Relaxed point defects in HgMo2Se4 (P-3m1)

Each is one defect in a periodic cell, named by the atoms that it adds and removes. Nearby atoms may have rearranged, and its site needn't be the most stable one. Unless it was free, the lattice is the bulk crystal's, which may come from another functional.

One interstitial H atom (HHg9Mo18Se36, charge +1), loosely relaxed in r2SCAN+rVV10:
64
Lattice="9.9121 0 0 4.9561 8.5841 0 0 0 16.014" pbc="T T T"
H 10.065 0.389 0.024
Hg 1.6 2.539 0.026
Hg 2.984 5.116 0.046
Hg 4.366 7.475 0.038
Hg 8.349 2.657 0.052
Hg 9.866 5.499 0.08
Hg 11.45 8.408 0.076
Se 1.647 1.006 3.136
Se 4.955 1.013 3.141
Se 8.257 1.006 3.135
Se 3.3 3.868 3.144
Se 6.609 3.874 3.136
Se 9.909 3.868 3.139
Se 8.26 6.738 3.139
Se 11.559 6.729 3.139
Se 4.954 6.732 3.15
Mo 3.294 1.956 4.793
Mo 6.604 1.962 4.79
Mo 9.904 1.955 4.792
Mo 4.951 4.817 4.794
Mo 8.254 4.823 4.791
Mo 11.556 4.819 4.795
Mo 6.603 7.683 4.795
Mo 9.908 7.683 4.793
Mo 13.205 7.681 4.795
Se 4.955 1.011 6.449
Se 8.255 1.008 6.45
Se 6.608 3.871 6.45
Se 9.906 3.867 6.449
Se 4.952 6.73 6.45
Se 1.647 1.008 6.452
Se 3.3 3.868 6.45
Se 8.259 6.733 6.451
Se 11.559 6.729 6.452
Se 3.333 1.958 9.627
Se 6.633 1.956 9.63
Se 9.939 1.958 9.628
Se 4.986 4.82 9.627
Se 8.284 4.816 9.633
Se 11.588 4.818 9.628
Se 6.638 7.681 9.628
Se 9.933 7.676 9.63
Se 13.242 7.681 9.628
Mo 1.684 1.009 11.284
Mo 4.985 1.003 11.287
Mo 8.291 1.008 11.285
Mo 3.337 3.871 11.282
Mo 6.635 3.865 11.29
Mo 9.941 3.865 11.288
Mo 4.989 6.731 11.283
Mo 8.286 6.727 11.291
Mo 11.591 6.73 11.284
Se 6.631 1.949 12.942
Se 3.332 1.961 12.937
Se 9.941 1.953 12.941
Se 4.982 4.821 12.941
Se 8.283 4.811 12.943
Se 11.591 4.818 12.934
Se 6.634 7.685 12.944
Se 9.935 7.673 12.942
Se 13.242 7.68 12.931
Hg 3.593 0.39 16.012
Hg 5.329 3.099 15.989
Hg 6.957 6.002 16.012

One interstitial H atom (HHg9Mo18Se36, charge -1, atomic moments summing to 1.7 μB), loosely relaxed in r2SCAN+rVV10:
64
Lattice="9.9121 0 0 4.9561 8.5841 0 0 0 16.014" pbc="T T T"
Se 1.65 0.959 3.05
Se 8.242 0.964 3.045
Se 9.909 3.847 3.027
Se 4.964 6.622 3.024
Se 8.264 6.665 3.048
Se 4.957 0.948 3.064
Se 3.294 3.805 3.066
Se 6.61 3.81 3.054
Se 11.573 6.681 3.053
Mo 3.302 1.899 4.718
Mo 6.596 1.918 4.719
Mo 9.897 2.004 4.721
Mo 4.957 4.739 4.717
Mo 8.258 4.76 4.719
Mo 11.547 4.772 4.718
Mo 6.627 7.584 4.72
Mo 9.912 7.614 4.718
Mo 13.216 7.596 4.718
H 4.924 8.528 4.721
Se 4.956 0.947 6.376
Se 1.649 0.958 6.389
Se 8.24 0.962 6.393
Se 3.294 3.804 6.374
Se 6.608 3.809 6.386
Se 9.909 3.847 6.413
Se 4.961 6.621 6.412
Se 8.264 6.665 6.393
Se 11.572 6.68 6.387
Se 3.307 1.912 9.606
Se 6.614 1.91 9.606
Se 9.918 1.912 9.61
Se 4.961 4.771 9.606
Se 8.26 4.773 9.604
Se 11.569 4.772 9.604
Se 6.613 7.629 9.604
Se 9.92 7.633 9.606
Se 13.223 7.635 9.605
Mo 1.664 0.953 11.268
Mo 4.963 0.962 11.266
Mo 8.267 0.96 11.267
Mo 3.307 3.822 11.267
Mo 6.617 3.82 11.268
Mo 9.916 3.829 11.267
Mo 4.966 6.683 11.267
Mo 8.265 6.679 11.267
Mo 11.575 6.678 11.265
Se 3.307 1.911 12.926
Se 6.612 1.909 12.926
Se 9.917 1.911 12.922
Se 4.96 4.771 12.926
Se 8.259 4.773 12.93
Se 11.568 4.772 12.927
Se 6.612 7.628 12.929
Se 9.92 7.633 12.923
Se 13.22 7.633 12.926
Hg 4.953 2.857 16.005
Hg 8.27 2.867 16
Hg 11.554 2.858 16.002
Hg 6.61 5.726 15.991
Hg 9.907 5.721 16.003
Hg 13.207 5.718 15.989
Hg 4.964 8.581 15.999
Hg 8.266 8.583 16
Hg 11.563 8.58 15.99

One interstitial H atom (HHg9Mo18Se36, atomic moments summing to 0.7 μB), loosely relaxed in r2SCAN+rVV10:
64
Lattice="9.9121 0 0 4.9561 8.5841 0 0 0 16.014" pbc="T T T"
Hg 8.257 2.834 0.027
Hg 1.694 2.852 0.007
Hg 6.586 5.74 0.028
Hg 9.868 5.697 0.047
Hg 13.172 5.739 0.015
H 4.9 8.487 1.402
Se 1.659 0.96 3.101
Se 4.958 0.96 3.101
Se 8.262 0.954 3.097
Se 3.309 3.818 3.102
Se 6.606 3.817 3.101
Se 9.913 3.818 3.098
Se 4.955 6.686 3.094
Se 8.261 6.68 3.098
Se 11.563 6.679 3.1
Mo 3.305 1.909 4.764
Mo 6.606 1.907 4.763
Mo 9.91 1.904 4.752
Mo 4.954 4.77 4.764
Mo 8.256 4.766 4.753
Mo 11.562 4.765 4.755
Mo 6.603 7.631 4.752
Mo 9.907 7.631 4.755
Mo 13.216 7.631 4.753
Se 1.651 0.955 6.415
Se 4.958 0.954 6.419
Se 8.263 0.955 6.415
Se 3.304 3.82 6.419
Se 6.608 3.817 6.417
Se 9.911 3.816 6.411
Se 4.957 6.683 6.415
Se 8.259 6.678 6.411
Se 11.562 6.677 6.412
Se 3.309 1.908 9.635
Se 6.612 1.908 9.635
Se 9.915 1.905 9.632
Se 4.96 4.769 9.635
Se 8.265 4.77 9.632
Se 11.566 4.768 9.631
Se 6.61 7.63 9.633
Se 9.915 7.63 9.631
Se 13.219 7.63 9.634
Mo 1.656 0.955 11.293
Mo 4.964 0.953 11.293
Mo 8.268 0.954 11.294
Mo 3.309 3.821 11.292
Mo 6.616 3.82 11.293
Mo 9.918 3.817 11.287
Mo 4.962 6.682 11.294
Mo 8.267 6.68 11.288
Mo 11.567 6.678 11.289
Se 3.308 1.908 12.947
Se 6.61 1.907 12.948
Se 4.958 4.768 12.949
Se 8.265 4.768 12.948
Se 11.564 4.767 12.948
Se 9.913 7.628 12.949
Se 13.221 7.631 12.949
Se 9.916 1.896 12.952
Se 6.604 7.635 12.952
Hg 0.036 0.032 15.706
Hg 3.317 0.036 15.996
Hg 4.988 2.883 16.004
Hg 11.566 8.546 16.009
